Relaxed point defects in SrOF (C2/m)

Each is one defect in a periodic cell, named by the atoms that it adds and removes. Nearby atoms may have rearranged, and its site needn't be the most stable one. Unless it was free, the lattice is the bulk crystal's, which may come from another functional.

One O vacancy (F18O17Sr18, charge -1, atomic moments summing to 0.9 μB), loosely relaxed in r2SCAN:
53
Lattice="-7.0841 -5.4337 5.371 7.0841 -5.4337 -5.371 4.8671 -5.4337 7.8601" pbc="T T T"
F 3.04 -9.076 -1.605
F 3.03 -5.434 -1.645
Sr 4.729 -7.226 -1.353
Sr 7.948 -7.226 -0.535
O 6.166 -9.061 -0.206
Sr 1.558 -9.1 0.43
Sr 1.621 -5.431 0.384
Sr 1.56 -1.77 0.43
F 3.285 -10.867 0.7
F 3.265 -7.252 0.682
F 3.269 -3.615 0.682
O -0.121 -10.87 0.786
O -0.172 -7.23 0.756
O -0.172 -3.635 0.756
F 8.646 -10.865 1.812
O 5.77 -9.063 2.719
O 5.719 -5.429 2.691
F 2.331 -12.681 2.798
F 2.33 -9.047 2.797
F 2.311 -5.432 2.775
Sr 4.035 -7.196 3.048
Sr 3.979 -10.861 3.092
O -0.569 -7.241 3.683
O -0.57 -3.625 3.682
Sr 7.224 -10.864 3.831
F -4.041 -7.221 3.767
Sr 7.176 -7.176 3.835
Sr -2.362 -9.071 4.015
Sr -2.374 -5.432 4.038
F 8.853 -9.042 4.13
O 5.427 -12.681 4.204
O 5.428 -9.053 4.204
O -0.743 -10.86 4.417
Sr 0.874 -9.071 4.835
Sr 0.886 -5.431 4.802
F 2.566 -10.868 5.121
F 2.554 -7.222 5.084
F 2.554 -3.639 5.084
O -0.917 -7.241 5.166
O 4.868 -5.415 6.28
O 5.037 -12.674 7.132
O 5.038 -9.055 7.132
F 1.616 -12.69 7.208
F 1.616 -9.039 7.207
Sr 3.293 -14.553 7.507
Sr 3.24 -10.863 7.507
Sr 3.296 -7.177 7.506
O -1.315 -7.233 8.091
Sr -3.051 -9.102 8.415
Sr 0.091 -9.127 9.202
F 1.819 -10.867 9.522
F 1.766 -7.257 9.501
O -1.496 -10.881 10.426

One O vacancy (F18O17Sr18, charge -3, atomic moments summing to 0.9 μB), loosely relaxed in r2SCAN:
53
Lattice="-7.0841 -5.4337 5.371 7.0841 -5.4337 -5.371 4.8671 -5.4337 7.8601" pbc="T T T"
O 6.875 -5.419 -4.422
F 3.067 -5.464 -1.63
Sr 4.817 -7.323 -1.358
Sr 7.864 -7.322 -0.537
O 6.087 -9.066 0.105
Sr 1.529 -9.159 0.376
Sr 1.612 -5.424 0.384
Sr 1.515 -1.718 0.414
F 3.276 -10.871 0.711
F 3.221 -7.265 0.672
O -0.162 -3.63 0.662
F 3.247 -3.603 0.683
O -0.169 -7.23 0.755
F 8.635 -10.861 1.822
F 2.375 -12.697 2.806
O 5.759 -9.063 2.816
F 2.352 -9.034 2.794
F 2.322 -5.436 2.763
Sr 3.985 -10.858 3.092
Sr 4.082 -7.152 3.067
O -0.489 -3.632 3.369
O -0.574 -7.257 3.682
F -4.049 -3.644 3.737
F -3.99 -7.186 3.775
Sr 7.216 -10.864 3.853
Sr 7.122 -7.132 3.869
Sr -2.351 -9.081 4.027
F 8.825 -9.022 4.146
Sr -2.291 -5.332 4.069
O 5.433 -12.668 4.206
O 5.41 -9.067 4.304
O -0.743 -10.857 4.421
Sr 0.865 -9.081 4.82
Sr 0.804 -5.332 4.779
F 2.531 -10.898 5.108
F 2.503 -7.186 5.071
F 2.56 -3.643 5.112
O -0.912 -7.257 5.165
O 5.054 -9.065 7.034
O 5.031 -12.669 7.129
F 1.64 -12.71 7.232
F 1.64 -9.021 7.193
Sr 3.324 -14.597 7.513
Sr 3.249 -10.862 7.483
Sr 3.339 -7.131 7.47
O -1.279 -10.854 7.9
O -1.318 -7.229 8.091
Sr -3.015 -9.156 8.473
Sr 0.056 -9.162 9.194
F 1.826 -10.863 9.514
F 1.742 -7.278 9.479
O -1.72 -10.854 10.271
O -1.986 -10.854 11.808

One interstitial Sr atom (F18O18Sr19, charge +1, atomic moments summing to 0.9 μB), loosely relaxed in r2SCAN:
55
Lattice="-7.0841 -5.4337 5.371 7.0841 -5.4337 -5.371 4.8671 -5.4337 7.8601" pbc="T T T"
O 6.882 -5.437 -4.508
Sr 4.713 -7.262 -1.734
F 3.09 -5.467 -1.682
Sr 8.156 -7.26 -0.99
O 6.229 -8.931 -0.433
O 6.225 -5.572 -0.442
Sr 1.616 -9.039 0.42
Sr 1.625 -5.459 0.384
Sr 1.604 -1.814 0.367
F 3.291 -3.692 0.639
F 3.308 -10.798 0.668
F 3.541 -7.255 0.689
O -0.191 -7.245 0.743
O -0.174 -3.64 0.74
Sr 5.963 -7.242 1.226
F 8.628 -10.798 1.817
O 5.784 -5.479 2.605
F 2.347 -8.992 2.842
F 2.28 -5.457 2.803
O 5.706 -8.907 2.881
Sr 4.014 -10.841 3.04
O -0.527 -10.896 3.465
Sr 3.865 -7.135 3.517
O -0.533 -3.65 3.476
O -0.568 -7.254 3.685
F -3.997 -3.615 3.714
Sr 7.186 -10.849 3.829
F -3.944 -7.244 3.877
Sr -2.339 -9.069 3.995
Sr -2.341 -5.437 4.013
F 8.81 -8.98 4.135
O 5.413 -12.658 4.162
Sr 7.122 -7.135 4.205
O 5.388 -9.065 4.344
O 5.3 -5.455 4.696
Sr 0.831 -9.081 4.829
Sr 0.834 -5.433 4.808
F 2.535 -10.889 5.028
F 2.521 -3.626 5.028
O -0.939 -7.251 5.164
F 2.353 -7.249 5.265
F 1.332 -12.698 7.029
O 5.039 -12.682 7.121
O 5.027 -9.069 7.112
F 1.576 -9.119 7.191
Sr 3.235 -14.478 7.461
Sr 3.224 -10.893 7.464
Sr 3.249 -7.241 7.507
F -4.567 -7.267 7.967
O -1.306 -7.215 8.053
Sr -3.008 -9.147 8.411
Sr 0.033 -9.139 9.199
F 1.672 -7.268 9.333
F 1.797 -10.899 9.523
O -2.068 -10.853 12.607

One interstitial O atom (F18O19Sr18, charge -4), loosely relaxed in r2SCAN:
55
Lattice="-7.0841 -5.4337 5.371 7.0841 -5.4337 -5.371 4.8671 -5.4337 7.8601" pbc="T T T"
O 6.917 -5.464 -4.649
F 3.131 -9.013 -1.59
F 3.126 -5.474 -1.582
Sr 4.835 -7.243 -1.005
O 6.223 -9.287 -0.468
Sr 7.772 -7.244 -0.354
F 9.548 -9.019 -0.28
Sr 1.501 -8.983 0.365
Sr 1.498 -5.493 0.384
Sr 1.638 -1.807 0.353
F 3.08 -7.239 0.638
F 3.257 -3.622 0.624
O -0.169 -3.579 0.719
O -0.188 -7.241 0.89
O 5.967 -7.271 1.204
F 2.425 -9.072 2.709
F 2.433 -5.415 2.717
Sr 4.182 -7.246 2.788
O 5.729 -9.253 2.912
Sr 4.052 -11.01 3.122
O -0.523 -3.793 3.415
O -0.542 -10.763 3.467
Sr 7.122 -7.244 3.458
O -0.547 -7.255 3.569
F -4.063 -7.244 3.647
Sr 7.143 -11.013 3.881
Sr -2.365 -9.013 3.877
Sr -2.358 -5.477 3.867
F 8.799 -9.068 4.016
O 5.405 -9.225 4.403
Sr 0.93 -9.013 4.691
Sr 0.929 -5.477 4.69
O 5.344 -12.693 4.901
O -0.875 -10.607 4.946
F 2.605 -7.245 5.045
F 2.464 -10.904 5.086
O -0.891 -7.243 5.07
F -3.827 -5.426 5.989
O 5.091 -12.689 6.423
F 1.65 -9.066 7.137
O 5.052 -9.019 7.098
F 1.648 -5.419 7.141
F 1.775 -12.672 7.172
Sr 3.368 -14.403 7.459
Sr 3.377 -10.948 7.451
Sr 3.247 -7.242 7.457
O -1.284 -7.242 7.95
F -4.83 -7.244 8.118
O -1.349 -10.659 8.251
Sr -3.03 -8.91 8.5
Sr 0.065 -8.913 9.242
F 1.716 -10.854 9.38
F 1.885 -7.244 9.519
O -1.665 -10.74 9.74
O -2.038 -10.895 12.471

One interstitial O atom (F18O19Sr18, charge -1, atomic moments summing to 0.9 μB), relaxed in r2SCAN:
55
Lattice="-7.0841 -5.4337 5.371 7.0841 -5.4337 -5.371 4.8671 -5.4337 7.8601" pbc="T T T"
O 6.821 -5.455 -4.651
F 3.014 -5.38 -1.669
Sr 4.594 -7.247 -1.074
Sr 7.76 -7.247 -0.434
O 6.102 -9.279 -0.312
F 9.493 -9.027 -0.266
Sr 1.58 -9.021 0.379
Sr 1.58 -5.473 0.379
Sr 1.515 -1.813 0.357
O 3.054 -7.247 0.637
O -0.293 -7.247 0.711
O -0.262 -3.605 0.719
F 3.222 -3.56 0.661
F 6.019 -7.248 1.304
F 2.146 -12.681 2.795
O 5.679 -9.298 2.783
F 2.265 -9.116 2.784
Sr 3.953 -7.246 2.751
F 2.265 -5.377 2.785
Sr 3.842 -10.92 3.087
O -0.642 -10.808 3.615
F -4.171 -7.248 3.63
O -0.629 -7.247 3.609
Sr 7.084 -7.246 3.614
O -0.641 -3.687 3.615
F -4.07 -3.681 3.703
Sr 7.194 -10.914 3.871
Sr -2.473 -9.012 3.943
Sr -2.472 -5.482 3.943
F 8.769 -9.026 4.054
O 5.351 -12.68 4.214
F 8.862 -12.68 4.17
O 5.347 -9.133 4.222
O 5.348 -5.36 4.221
Sr 0.852 -9.021 4.753
Sr 0.851 -5.473 4.753
F 2.523 -7.247 5.038
F 2.409 -10.901 5.105
O -0.983 -10.649 5.058
O -0.981 -7.248 5.082
F -3.862 -5.5 6.031
O 4.916 -12.681 7.087
O 4.955 -9.039 7.096
O 4.955 -5.454 7.097
F 1.652 -12.68 7.187
F 1.506 -9.037 7.168
F 1.506 -5.456 7.168
Sr 3.215 -14.51 7.46
Sr 3.216 -10.85 7.459
Sr 3.187 -7.246 7.458
O -1.395 -7.246 8.111
O -1.405 -10.629 8.153
Sr -3.241 -9.007 8.459
Sr 0.11 -9.014 9.242
F 1.685 -10.901 9.424

One interstitial O atom (F18O19Sr18, charge -3, atomic moments summing to 0.8 μB), loosely relaxed in r2SCAN:
55
Lattice="-7.0841 -5.4337 5.371 7.0841 -5.4337 -5.371 4.8671 -5.4337 7.8601" pbc="T T T"
O 6.923 -5.472 -4.647
F 3.118 -9.03 -1.607
F 3.118 -5.46 -1.602
Sr 4.784 -7.245 -1.138
Sr 7.862 -7.245 -0.475
O 6.18 -9.307 -0.327
F 9.569 -9.032 -0.299
Sr 1.642 -1.811 0.342
Sr 1.495 -8.973 0.364
Sr 1.496 -5.517 0.371
F 3.135 -7.246 0.648
F 3.253 -3.629 0.623
O -0.162 -3.586 0.725
O -0.196 -7.244 0.89
O 5.975 -7.246 1.185
F 2.409 -9.074 2.731
F 2.408 -5.416 2.736
F 2.231 -12.679 2.756
O 5.769 -9.268 2.767
Sr 4.102 -7.245 2.899
Sr 4.048 -11.015 3.079
O -0.554 -10.833 3.582
F -4.076 -7.245 3.617
O -0.547 -7.245 3.599
Sr 7.167 -7.245 3.57
O -0.553 -3.658 3.584
Sr 7.156 -11.022 3.861
Sr -2.37 -9.003 3.897
Sr -2.368 -5.488 3.894
F 8.806 -9.077 4.032
F 8.988 -12.678 4.188
O 5.424 -9.087 4.232
O 5.426 -5.404 4.23
Sr 0.926 -9.003 4.735
Sr 0.925 -5.489 4.74
O 5.355 -12.682 4.89
O -0.903 -10.618 5.042
F 2.623 -7.246 5.044
F 2.486 -10.894 5.069
O -0.905 -7.246 5.095
F -3.831 -5.428 5.99
O 5.104 -12.68 6.416
F 1.724 -12.678 7.15
O 5.047 -9.025 7.101
F 1.651 -9.071 7.157
F 1.65 -5.419 7.16
Sr 3.376 -14.394 7.465
Sr 3.378 -10.964 7.46
Sr 3.244 -7.245 7.471
O -1.278 -7.244 7.931
O -1.318 -10.656 8.135
Sr -3.036 -8.907 8.457
Sr 0.074 -8.904 9.227
F 1.724 -10.848 9.401
O -2.04 -10.899 12.47

One interstitial O atom (F18O19Sr18, charge -5, atomic moments summing to 0.9 μB), loosely relaxed in r2SCAN:
55
Lattice="-7.0841 -5.4337 5.371 7.0841 -5.4337 -5.371 4.8671 -5.4337 7.8601" pbc="T T T"
O 6.841 -5.42 -4.331
F 3.153 -9.024 -1.583
F 3.116 -5.451 -1.565
Sr 4.783 -7.22 -0.98
O 6.307 -9.182 -0.761
F 9.548 -9.024 -0.318
Sr 7.806 -7.231 -0.313
Sr 1.566 -1.663 0.329
Sr 1.438 -9.052 0.388
Sr 1.485 -5.454 0.39
F 3.047 -7.242 0.642
F 3.224 -3.553 0.615
O -0.159 -3.532 0.701
O -0.189 -7.182 0.873
O 5.957 -7.5 1.138
F 8.667 -10.825 1.761
Sr 4.181 -7.259 2.746
F 2.481 -5.423 2.694
F 2.246 -12.666 2.781
F 2.421 -9.073 2.768
O 5.703 -9.23 2.996
Sr 4.034 -11.021 3.17
O -0.452 -4.141 3.166
Sr 7.136 -7.259 3.463
O -0.542 -7.32 3.594
F -4.036 -7.243 3.613
O -0.575 -10.83 3.74
Sr 7.151 -11.029 3.894
Sr -2.366 -9.02 3.901
Sr -2.348 -5.485 3.854
F 8.778 -9.07 4.029
O 5.445 -5.404 4.117
F 8.946 -12.681 4.199
O 5.398 -9.35 4.487
Sr 0.947 -5.488 4.651
Sr 0.913 -9.003 4.793
O 5.328 -12.724 4.895
F 2.61 -7.235 5.027
F 2.454 -10.881 5.133
O -0.898 -7.211 5.087
O -0.947 -10.514 5.184
F -3.766 -5.4 6.019
O 5.074 -12.675 6.418
O 5.049 -8.981 7.079
F 1.777 -12.675 7.194
F 1.675 -8.998 7.191
Sr 3.423 -14.467 7.449
Sr 3.377 -10.913 7.48
Sr 3.317 -7.096 7.49
O -1.28 -10.615 8.025
O -1.288 -7.226 7.965
Sr -3.023 -8.916 8.437
Sr 0.058 -8.923 9.26
F 1.686 -10.859 9.381
O -1.958 -10.848 12.188

One interstitial F atom (F19O18Sr18, charge +1), loosely relaxed in r2SCAN:
55
Lattice="-7.0841 -5.4337 5.371 7.0841 -5.4337 -5.371 4.8671 -5.4337 7.8601" pbc="T T T"
O 6.857 -5.435 -4.643
F 2.92 -5.431 -1.672
F 3.03 -9.059 -1.624
Sr 4.592 -7.189 -1.404
Sr 8.065 -7.185 -0.642
O 6.173 -8.746 -0.301
O 6.183 -5.434 -0.32
Sr 1.555 -9.025 0.375
Sr 1.563 -5.434 0.436
Sr 1.555 -1.844 0.375
F 3.242 -7.214 0.68
F 3.241 -3.654 0.68
O -0.246 -3.63 0.749
O -0.245 -7.238 0.75
F 8.678 -10.867 1.871
F 2.354 -9.064 2.718
Sr 4.08 -10.848 2.83
O 5.748 -8.914 2.794
F 2.206 -5.439 2.84
Sr 3.922 -7.213 3.095
O -0.599 -10.867 3.599
O -0.627 -7.29 3.668
F -4.058 -7.248 3.746
O -0.627 -3.577 3.67
Sr 7.131 -10.856 3.774
Sr 7.208 -7.217 3.854
Sr -2.487 -9.108 3.971
F 8.799 -12.663 4.097
F 8.805 -9.069 4.1
O 5.382 -12.73 4.23
O 5.385 -9 4.233
Sr -2.445 -5.441 4.153
O 5.405 -5.434 4.211
Sr 0.975 -9.109 4.729
F 2.643 -10.863 5.006
Sr 0.762 -5.44 4.965
O -0.91 -7.56 5.067
F 2.466 -7.218 5.107
F 2.461 -3.651 5.107
F -4.025 -5.436 5.987
F -1.298 -5.432 6.321
O 4.976 -12.667 7.143
O 4.975 -9.068 7.142
O 4.96 -5.434 7.122
F 1.533 -12.647 7.156
F 1.533 -9.087 7.155
Sr 3.182 -14.476 7.476
Sr 3.197 -10.866 7.451
Sr 3.181 -7.261 7.475
O -1.357 -10.867 8.113
F -4.721 -7.227 8.088
O -1.339 -7.38 8.164
Sr -3.173 -9.098 8.463
Sr 0.136 -9.101 9.226
F 1.811 -10.876 9.538

One interstitial F atom (F19O18Sr18, charge -3), loosely relaxed in r2SCAN:
55
Lattice="-7.0841 -5.4337 5.371 7.0841 -5.4337 -5.371 4.8671 -5.4337 7.8601" pbc="T T T"
O 6.908 -5.46 -4.65
F 3.119 -9.027 -1.618
F 3.12 -5.463 -1.615
Sr 4.788 -7.247 -1.188
Sr 7.826 -7.247 -0.47
O 6.218 -9.271 -0.392
F 9.56 -9.011 -0.294
Sr 1.504 -8.975 0.359
Sr 1.504 -5.516 0.362
Sr 1.624 -1.812 0.375
F 3.149 -7.247 0.629
F 3.257 -3.626 0.635
O -0.176 -3.597 0.72
O -0.212 -7.246 0.893
F 5.868 -7.245 1.117
F 2.43 -9.069 2.721
F 2.433 -5.421 2.724
F 2.249 -12.678 2.777
O 5.775 -9.202 2.835
Sr 4.131 -7.247 2.881
Sr 4.067 -10.999 3.099
O -0.533 -10.82 3.503
O -0.533 -3.672 3.507
O -0.541 -7.245 3.594
F -4.063 -7.245 3.659
Sr 7.164 -7.247 3.708
Sr 7.153 -11.009 3.842
Sr -2.348 -9.018 3.922
Sr -2.347 -5.471 3.92
F 8.809 -9.08 4.058
F 8.977 -12.677 4.167
O 5.429 -9.11 4.31
Sr 0.935 -9.016 4.708
Sr 0.935 -5.475 4.709
O 5.351 -12.68 4.89
O -0.867 -10.652 4.974
F 2.632 -7.246 5.024
F 2.475 -10.915 5.076
O -0.878 -7.245 5.095
F -3.827 -5.431 6.004
O 5.087 -12.679 6.413
F 1.646 -9.07 7.142
O 5.042 -9.033 7.099
F 1.644 -5.419 7.143
F 1.637 -12.678 7.184
Sr 3.34 -14.391 7.466
Sr 3.343 -10.966 7.465
Sr 3.249 -7.245 7.454
O -1.28 -7.245 7.921
O -1.31 -10.724 8.204
Sr -3.017 -8.922 8.472
Sr 0.07 -8.915 9.21
F 1.725 -10.846 9.428
O -1.654 -10.816 9.679
O -2.044 -10.891 12.471

One interstitial F atom (F19O18Sr18, charge -2, atomic moments summing to 0.9 μB), relaxed in r2SCAN:
55
Lattice="-7.0841 -5.4337 5.371 7.0841 -5.4337 -5.371 4.8671 -5.4337 7.8601" pbc="T T T"
O 6.905 -5.452 -4.654
F 3.104 -9.037 -1.604
F 3.104 -5.453 -1.603
Sr 4.795 -7.244 -1.191
Sr 7.825 -7.244 -0.462
O 6.214 -9.266 -0.392
F 9.575 -9.021 -0.3
Sr 1.547 -9.036 0.388
Sr 1.549 -5.457 0.389
Sr 1.614 -1.811 0.369
F 3.14 -7.247 0.618
O -0.123 -7.245 0.738
O -0.178 -3.605 0.717
F 3.271 -3.612 0.651
F 5.886 -7.246 1.139
F 2.418 -9.051 2.715
F 2.418 -5.438 2.716
F 2.266 -12.68 2.784
O 5.776 -9.214 2.83
Sr 4.137 -7.244 2.877
Sr 4.022 -10.943 3.078
O -0.535 -10.806 3.503
O -0.535 -3.685 3.506
O -0.544 -7.245 3.578
F -4.07 -7.246 3.656
Sr 7.157 -7.244 3.688
Sr 7.198 -10.96 3.852
Sr -2.355 -9.023 3.93
Sr -2.356 -5.469 3.93
F 8.827 -9.056 4.06
F 8.967 -12.68 4.162
O 5.424 -9.13 4.304
Sr 0.931 -9.022 4.705
Sr 0.932 -5.471 4.705
O 5.594 -12.675 5.036
O -0.87 -10.659 4.976
F 2.627 -7.246 5.022
F 2.492 -10.903 5.072
O -0.884 -7.246 5.077
F -3.812 -5.446 6.022
O 4.86 -12.683 6.27
F 1.619 -9.049 7.147
O 5.047 -9.05 7.097
F 1.617 -5.44 7.146
F 1.654 -12.678 7.186
Sr 3.261 -7.244 7.446
Sr 3.3 -14.443 7.463
Sr 3.301 -10.916 7.462
O -1.359 -7.244 8.075
O -1.309 -10.711 8.199
Sr -3.06 -8.982 8.448
Sr 0.111 -8.965 9.222
F 1.744 -10.867 9.43
O -1.661 -10.795 9.673
O -2.038 -10.875 12.469

One interstitial F atom (F19O18Sr18, charge -4, atomic moments summing to 0.9 μB), loosely relaxed in r2SCAN:
55
Lattice="-7.0841 -5.4337 5.371 7.0841 -5.4337 -5.371 4.8671 -5.4337 7.8601" pbc="T T T"
O 6.828 -5.449 -4.329
F 3.134 -9.04 -1.624
F 3.136 -5.469 -1.628
Sr 4.779 -7.259 -1.193
O 6.24 -9.305 -0.412
Sr 7.827 -7.253 -0.437
F 9.573 -9.013 -0.326
Sr 1.498 -5.537 0.314
Sr 1.454 -9.085 0.387
Sr 1.538 -1.711 0.359
F 3.116 -7.296 0.609
F 3.221 -3.596 0.608
O -0.172 -3.617 0.719
O -0.219 -7.236 0.886
F 5.827 -7.333 1.07
F 2.437 -5.434 2.679
F 2.256 -12.668 2.792
O 5.771 -9.199 2.844
F 2.44 -9.082 2.757
Sr 4.131 -7.25 2.845
Sr 4.066 -11.008 3.138
O -0.524 -3.676 3.489
O -0.53 -7.248 3.592
O -0.55 -10.833 3.693
F -4.036 -7.256 3.658
Sr 7.154 -7.241 3.731
Sr 7.166 -11.004 3.822
Sr -2.331 -9.03 3.931
Sr -2.351 -5.482 3.93
F 8.786 -9.072 4.069
F 8.948 -12.687 4.173
O 5.423 -5.38 4.156
O 5.434 -9.108 4.319
Sr 0.961 -5.476 4.675
Sr 0.94 -9.012 4.762
O 5.355 -12.628 4.88
F 2.636 -7.235 5.005
F 2.466 -10.92 5.109
O -0.863 -7.228 5.095
O -0.886 -10.58 5.159
F -3.781 -5.434 6.03
O 5.086 -12.617 6.402
O 5.03 -9.043 7.096
F 1.61 -5.407 7.12
F 1.638 -12.716 7.208
F 1.679 -9.02 7.17
Sr 3.397 -14.467 7.473
Sr 3.325 -10.966 7.49
Sr 3.342 -7.129 7.475
O -1.288 -7.248 7.908
O -1.278 -10.712 8.055
Sr -3.022 -8.935 8.391
Sr 0.051 -8.924 9.205
F 1.707 -10.851 9.439
O -1.949 -10.865 12.181

Sr in place of one O atom (F18O17Sr19, charge +2), loosely relaxed in r2SCAN:
54
Lattice="-7.0841 -5.4337 5.371 7.0841 -5.4337 -5.371 4.8671 -5.4337 7.8601" pbc="T T T"
O 6.968 -5.436 -4.773
F 3.018 -5.429 -1.602
Sr 4.648 -7.249 -1.32
O 6.326 -5.437 -0.936
F 9.558 -9.006 -0.237
O 6.037 -9.09 -0.148
Sr 7.764 -7.385 -0.078
Sr 1.657 -8.952 0.174
Sr 1.669 -1.92 0.163
Sr 1.597 -5.433 0.439
F 3.113 -10.864 0.731
O -0.146 -7.285 0.738
F 3.278 -7.236 0.7
O -0.146 -3.573 0.736
F 3.286 -3.641 0.696
F 8.674 -10.864 1.807
Sr 0.709 -10.915 2.721
O 5.786 -9.04 2.707
F 2.172 -9.072 2.765
F 2.305 -5.434 2.811
Sr 4.093 -10.873 3.061
Sr 3.949 -7.258 3.095
F -3.977 -7.227 3.688
F -3.995 -3.645 3.684
O -0.57 -7.307 3.765
O -0.572 -3.534 3.779
Sr 7.241 -10.869 3.851
Sr 7.193 -7.244 3.894
Sr -2.347 -5.432 4.014
Sr -2.415 -9.052 4.058
O 5.416 -5.44 4.142
O 5.429 -12.677 4.192
F 8.935 -12.64 4.152
O 5.424 -9.06 4.191
F 8.938 -9.104 4.161
Sr 0.853 -5.424 4.797
F 2.261 -10.889 4.943
F 2.499 -7.264 5.124
Sr 0.733 -8.903 5.21
O -1.022 -7.207 5.218
O 5.009 -12.652 7.1
O 5.009 -9.077 7.098
F 1.637 -9.069 7.346
F 1.646 -12.664 7.389
Sr 3.248 -14.484 7.469
Sr 3.281 -10.865 7.54
Sr 3.245 -7.247 7.464
O -1.317 -10.876 8.027
F -4.864 -7.258 8.099
O -1.3 -7.26 8.078
Sr -3.136 -9.047 8.474
Sr 0.108 -9.062 9.243
F 1.8 -10.862 9.526
O -2.038 -10.867 12.364

Sr in place of one O atom (F18O17Sr19, charge +1, atomic moments summing to 0.9 μB), loosely relaxed in r2SCAN:
54
Lattice="-7.0841 -5.4337 5.371 7.0841 -5.4337 -5.371 4.8671 -5.4337 7.8601" pbc="T T T"
O 6.994 -5.536 -4.316
Sr 7.548 -6.569 -2.332
F 2.934 -5.345 -1.622
Sr 4.383 -7.234 -1.324
O 6.124 -5.471 -0.81
F 9.589 -8.933 -0.259
O 5.927 -9.012 -0.152
Sr 1.684 -1.764 0.083
Sr 1.545 -9.148 0.347
Sr 1.574 -5.409 0.471
O -0.156 -7.234 0.726
F 3.302 -3.663 0.651
F 3.213 -7.281 0.779
Sr 6.964 -7.03 0.812
O -0.131 -3.543 0.761
F 8.658 -10.818 1.83
O 5.868 -5.553 2.51
O 5.866 -8.88 2.625
Sr 4.172 -10.835 2.79
F 2.316 -5.379 2.838
F 2.277 -9.253 2.858
Sr 3.878 -7.257 3.145
F -3.825 -7.175 3.724
O -0.49 -7.189 3.685
F -4.107 -3.683 3.652
Sr 7.253 -10.844 3.83
O -0.602 -3.29 3.839
Sr -2.258 -5.359 3.888
O 5.486 -5.473 3.975
F 8.885 -12.654 4.147
O 5.457 -12.631 4.104
Sr -2.333 -9.027 4.052
O 5.453 -9.013 4.086
Sr 7.258 -7.243 4.065
F 8.911 -9.115 4.208
Sr 0.855 -8.967 4.901
Sr 0.884 -5.27 4.854
F 1.933 -11.187 5.12
F 2.49 -7.181 5.125
O -0.898 -7.151 5.152
F -3.723 -5.351 5.884
O 5.091 -12.668 7.111
O 5.026 -9.048 7.124
F 1.651 -9.047 7.179
Sr 3.262 -10.908 7.383
Sr 3.348 -14.565 7.477
Sr 3.306 -7.156 7.495
F 1.714 -12.758 7.552
F -4.471 -7.173 7.785
O -1.218 -7.252 8.007
Sr -3.122 -9.016 8.466
Sr 0.159 -9.042 9.138
F 1.816 -10.806 9.439
O -1.967 -10.908 12.097

O in place of one Sr atom (F18O19Sr17, charge -4), relaxed in r2SCAN:
54
Lattice="-7.0841 -5.4337 5.371 7.0841 -5.4337 -5.371 4.8671 -5.4337 7.8601" pbc="T T T"
O 6.791 -5.518 -4.725
O 6.359 -5.479 -1.751
F 2.73 -8.892 -1.73
F 2.972 -5.484 -1.655
Sr 4.637 -7.381 -1.364
Sr 8.04 -7.354 -0.558
O 6.028 -5.483 -0.263
O 6.14 -8.868 -0.219
Sr 1.54 -9.153 0.365
Sr 1.56 -5.485 0.398
Sr 1.533 -1.869 0.353
F 3.224 -7.319 0.699
O -0.275 -3.701 0.669
F 3.18 -3.674 0.745
F 3.07 -10.954 0.806
O -0.18 -7.276 0.812
F 2.259 -9.107 2.729
O 5.667 -9.119 2.718
F 2.198 -5.603 2.685
O 5.607 -5.495 2.742
Sr 3.929 -10.996 3.089
Sr 3.863 -7.306 3.098
O -0.658 -7.469 3.648
F -4.366 -7.549 3.677
O -0.6 -3.442 3.663
Sr 7.187 -10.919 3.811
Sr 7.138 -7.29 3.847
O 5.512 -12.739 4.042
F 8.817 -9.104 4.037
Sr -2.487 -9.028 4.002
O 5.339 -9.139 4.206
O 5.354 -5.518 4.245
Sr 0.707 -9.108 4.743
Sr 0.397 -5.455 4.697
F 2.454 -10.575 4.997
O 2.187 -4.038 5.022
O -1.008 -7.48 5.136
F 2.409 -7.339 5.053
F 3.388 -12.704 5.411
O 4.966 -5.531 7.034
Sr 3.121 -14.544 7.107
F 1.532 -9.133 7.138
O 4.957 -9.14 7.05
F 1.388 -12.735 7.221
O 5.169 -12.733 7.23
F 1.463 -5.59 7.236
Sr 3.21 -11.046 7.316
Sr 3.149 -7.315 7.379
O -1.196 -7.238 7.941
F -4.857 -7.288 8.081
Sr -3.346 -9.129 8.746
Sr 0.087 -9.142 9.134
F 1.659 -10.947 9.249
F 1.765 -7.319 9.443

O in place of one F atom (F17O19Sr18, charge -2, atomic moments summing to 0.9 μB), loosely relaxed in r2SCAN:
54
Lattice="-7.0841 -5.4337 5.371 7.0841 -5.4337 -5.371 4.8671 -5.4337 7.8601" pbc="T T T"
O 6.942 -5.461 -4.642
F 3.07 -9.007 -1.674
F 3.084 -5.457 -1.648
Sr 4.757 -7.268 -1.358
Sr 7.982 -7.27 -0.551
O 6.206 -9.062 -0.197
O 6.196 -5.46 -0.22
Sr 1.657 -9.169 0.44
Sr 1.633 -5.46 0.38
Sr 1.658 -1.755 0.443
F 3.305 -7.244 0.677
F 3.308 -3.679 0.679
O -0.161 -7.244 0.751
O -0.161 -3.676 0.751
O 5.815 -9.077 2.699
F 2.342 -8.988 2.838
F 2.333 -5.458 2.78
Sr 3.966 -10.894 2.929
Sr 4.074 -7.218 3.053
O -0.538 -10.893 3.654
F -4.013 -7.348 3.699
O -0.55 -7.28 3.688
O -0.55 -3.639 3.685
Sr 7.211 -10.893 3.829
Sr 7.199 -7.211 3.819
Sr -2.326 -9.085 4.013
F 8.881 -9.084 4.113
O 5.456 -12.719 4.18
O 5.456 -9.071 4.18
Sr -2.443 -5.46 4.175
Sr 0.899 -9.085 4.818
Sr 0.872 -5.459 4.788
F 2.555 -10.895 5.086
F 2.546 -7.252 5.084
F 2.547 -3.666 5.085
O -0.877 -7.292 5.176
O -3.839 -5.461 6.058
O 4.808 -5.453 6.235
O 5.058 -12.692 7.13
O 5.058 -9.093 7.13
F 1.64 -12.722 7.196
F 1.64 -9.062 7.194
F 1.571 -5.457 7.177
Sr 3.339 -14.577 7.491
Sr 3.272 -10.892 7.488
Sr 3.339 -7.207 7.491
O -1.317 -10.892 8.05
O -1.27 -7.277 8.07
F -4.744 -7.364 8.209
Sr -3.011 -9.133 8.425
Sr 0.116 -9.144 9.188
F 1.834 -10.895 9.53
F 1.796 -7.268 9.484
O -1.523 -10.899 10.395
